Relaxed structures: Fm-3m Au(100) on I41/amd HfSiO4(110)

10 cells of Au(100) on 3 of HfSiO4(110), with [01-1] along [001]; the film is strained by +2.5% and −4.3% in the plane and +1.2% along its normal. The learned potential PET-MAD placed the film on the substrate, for up to three pairs of terminations. DFT then relaxed up to 6 Å on each side of the interface, with the rest of the substrate held and the rest of the film rigid, and the same atoms of each slab alone.

The interface (Au60Hf24O96Si24), relaxed in r2SCAN+rVV10:
204
Lattice="3.2248 5.0152 0 -13.312 5.0152 0 0 0 44.8" pbc="T T F"
O -6.438 3.926 6.94
O -0.925 3.926 6.94
O -8.725 8.941 6.94
O -1.344 1.078 6.956
O -9.144 6.093 6.956
O -3.632 6.093 6.956
Si -1.143 2.507 7.737
Si -8.943 7.522 7.737
Si -3.43 7.522 7.737
Hf -10.558 5.014 7.999
Hf -5.045 5.014 7.999
Hf 0.467 5.013 7.999
O -2.492 2.213 8.69
O -5.32 2.814 8.708
O 0.192 2.814 8.708
O -10.292 7.228 8.69
O -4.78 7.228 8.69
O -7.608 7.83 8.708
O -9.127 4.593 9.394
O -3.614 4.593 9.394
O 1.898 4.593 9.394
O -11.995 5.442 9.384
O -6.482 5.442 9.384
O -0.97 5.442 9.384
Si -0.001 0.001 10.239
Hf -3.9 2.509 10.206
Hf 1.612 2.509 10.206
Si -7.801 5.016 10.239
Si -2.289 5.016 10.239
Hf -6.188 7.524 10.206
O -0.131 1.362 11.095
O -7.664 3.653 11.09
O -2.152 3.653 11.09
O -7.931 6.377 11.095
O -2.419 6.377 11.095
O -9.952 8.668 11.09
O -2.892 1.363 11.683
O -4.907 3.651 11.686
O 0.606 3.651 11.686
O -10.692 6.379 11.683
O -5.179 6.379 11.683
O -7.194 8.666 11.686
Hf -6.656 2.508 12.548
Hf -1.144 2.508 12.548
Si -10.556 5.015 12.548
Si -5.044 5.015 12.548
Si 0.469 5.015 12.548
Hf -8.944 7.523 12.548
O -11.86 4.574 13.406
O -6.348 4.574 13.406
O -0.835 4.574 13.406
O -9.252 5.457 13.406
O -3.74 5.457 13.406
O 1.773 5.457 13.406
O -5.204 2.066 14.008
O 0.308 2.066 14.008
O -2.596 2.949 14.008
O -7.491 7.081 14.008
O -10.396 7.965 14.008
O -4.883 7.965 14.008
Hf 0 0 14.866
Si -3.9 2.508 14.866
Si 1.612 2.508 14.866
Hf -7.8 5.015 14.866
Hf -2.288 5.015 14.866
Si -6.187 7.523 14.866
O -9.551 3.877 15.724
O -4.039 3.877 15.724
O 1.473 3.877 15.724
O -11.56 6.153 15.724
O -6.048 6.153 15.724
O -0.536 6.153 15.724
O -1.004 1.138 16.327
O -6.795 3.877 16.327
O -1.283 3.877 16.327
O -8.804 6.153 16.327
O -3.292 6.153 16.327
O -9.083 8.893 16.327
Si -6.656 2.508 17.184
Si -1.144 2.508 17.184
Hf -10.556 5.015 17.184
Hf -5.044 5.015 17.184
Hf 0.469 5.015 17.184
Si -8.944 7.523 17.184
O -2.448 2.066 18.043
O -5.352 2.949 18.043
O 0.16 2.949 18.043
O -10.248 7.081 18.043
O -4.735 7.081 18.043
O -7.639 7.965 18.043
O -9.104 4.574 18.645
O -3.591 4.574 18.645
O 1.921 4.574 18.645
O -12.008 5.457 18.645
O -6.496 5.457 18.645
O -0.983 5.457 18.645
Si 0 0 19.503
Hf -3.9 2.508 19.503
Hf 1.612 2.508 19.503
Si -7.8 5.015 19.503
Si -2.288 5.015 19.503
Hf -6.187 7.523 19.503
O -0.139 1.367 20.362
O -7.661 3.649 20.364
O -2.149 3.648 20.363
O -7.939 6.382 20.364
O -2.427 6.381 20.365
O -9.948 8.665 20.366
O -2.901 1.365 20.968
O -4.899 3.651 20.972
O 0.613 3.651 20.967
O -10.701 6.38 20.974
O -5.19 6.381 20.973
O -7.186 8.665 20.973
Hf -6.658 2.508 21.833
Hf -1.143 2.507 21.827
Si -10.554 5.015 21.828
Si -5.045 5.015 21.826
Si 0.469 5.015 21.821
Hf -8.942 7.521 21.835
O -11.879 4.577 22.669
O -6.37 4.577 22.666
O -0.856 4.579 22.661
O -9.228 5.452 22.666
O -3.72 5.453 22.666
O 1.795 5.451 22.659
O -5.247 2.153 23.34
O 0.265 2.155 23.333
O -2.55 2.858 23.336
O -7.534 7.165 23.346
O -10.351 7.876 23.345
O -4.839 7.878 23.346
Hf -7.799 5.014 24.085
Hf -2.284 5.015 24.073
Hf 3.22 5.014 24.075
Si -3.896 2.501 24.25
Si 1.605 2.517 24.251
Si -6.187 7.522 24.259
O -9.348 3.959 25.006
O -3.822 3.95 25.005
O 1.673 3.966 25.001
O -11.782 6.085 25.01
O -6.252 6.072 25.01
O -0.744 6.07 25.007
Au -1.081 2.494 27.359
Au -7.323 3.037 27.38
Au -8.145 6.979 27.395
Au -10.386 8.536 27.441
Au -3.378 4.023 27.477
Au -9.7 4.507 27.476
Au 0.538 5.006 27.485
Au -5.757 5.513 27.476
Au -12.081 5.992 27.485
Au -1.852 6.495 27.454
Au -0.714 0.503 29.501
Au -3.055 2 29.481
Au 0.901 2.996 29.479
Au -5.384 3.51 29.49
Au -1.44 4.491 29.498
Au -7.732 5.005 29.501
Au -3.787 6.024 29.498
Au -10.083 6.504 29.494
Au -6.12 7.515 29.472
Au -8.453 9.005 29.498
Au -1.078 2.498 31.573
Au -7.365 3 31.57
Au -3.412 4.002 31.573
Au -9.707 4.499 31.569
Au 0.535 5.005 31.559
Au -5.758 5.512 31.567
Au -12.054 6.009 31.574
Au -1.808 6.513 31.566
Au -8.102 7.011 31.569
Au -10.434 8.513 31.567
Au -0.714 0.491 33.643
Au -3.054 1.995 33.643
Au 0.898 2.998 33.643
Au -5.394 3.5 33.643
Au -1.442 4.503 33.643
Au -7.734 5.004 33.643
Au -3.782 6.008 33.643
Au -10.074 6.509 33.643
Au -6.122 7.512 33.643
Au -8.462 9.017 33.643
Au -1.082 2.491 35.738
Au -7.375 2.992 35.738
Au -3.422 3.995 35.738
Au -9.715 4.497 35.738
Au 0.53 4.998 35.738
Au -5.762 5.5 35.738
Au -12.055 6.001 35.738
Au -1.81 6.503 35.738
Au -8.102 7.004 35.738
Au -10.442 8.509 35.738
Au -0.717 0.486 37.813
Au -3.057 1.99 37.813
Au 0.896 2.994 37.813
Au -5.397 3.495 37.813
Au -1.444 4.498 37.813
Au -7.737 5 37.813
Au -3.784 6.003 37.813
Au -10.076 6.504 37.813
Au -6.124 7.507 37.813
Au -8.464 9.012 37.813

The strained slab of Fm-3m Au(100) alone (Au60), relaxed in r2SCAN+rVV10:
60
Lattice="3.2248 5.0152 0 -13.312 5.0152 0 0 0 24" pbc="T T F"
Au -1.07 2.492 6.842
Au -7.361 2.996 6.841
Au -3.407 4.001 6.841
Au -9.7 4.503 6.841
Au 0.543 5.001 6.842
Au -5.749 5.503 6.841
Au -12.042 6.003 6.842
Au -1.795 6.509 6.841
Au -8.089 7.008 6.841
Au -10.43 8.511 6.842
Au -0.709 0.488 8.89
Au -3.048 1.995 8.889
Au 0.903 2.996 8.889
Au -5.388 3.499 8.889
Au -1.436 4.503 8.889
Au -7.729 5.003 8.889
Au -3.776 6.007 8.889
Au -10.069 6.507 8.889
Au -6.116 7.511 8.888
Au -8.456 9.014 8.889
Au -1.076 2.497 10.964
Au -7.368 2.999 10.964
Au -3.415 4.003 10.964
Au -9.708 4.503 10.964
Au 0.537 5.005 10.964
Au -5.756 5.507 10.964
Au -12.048 6.008 10.965
Au -1.803 6.51 10.964
Au -8.096 7.011 10.964
Au -10.435 8.516 10.964
Au -0.714 0.492 13.042
Au -3.054 1.997 13.042
Au 0.899 3 13.042
Au -5.394 3.501 13.042
Au -1.441 4.504 13.042
Au -7.734 5.006 13.042
Au -3.781 6.009 13.042
Au -10.073 6.51 13.042
Au -6.121 7.513 13.042
Au -8.461 9.018 13.042
Au -1.082 2.492 15.137
Au -7.374 2.994 15.137
Au -3.422 3.997 15.137
Au -9.714 4.498 15.137
Au 0.531 5 15.137
Au -5.762 5.501 15.137
Au -12.054 6.003 15.137
Au -1.809 6.504 15.137
Au -8.102 7.006 15.137
Au -10.442 8.51 15.137
Au -0.716 0.487 17.212
Au -3.056 1.992 17.212
Au 0.896 2.995 17.212
Au -5.396 3.497 17.212
Au -1.444 4.5 17.212
Au -7.736 5.001 17.212
Au -3.784 6.004 17.212
Au -10.076 6.506 17.212
Au -6.124 7.509 17.212
Au -8.463 9.013 17.212
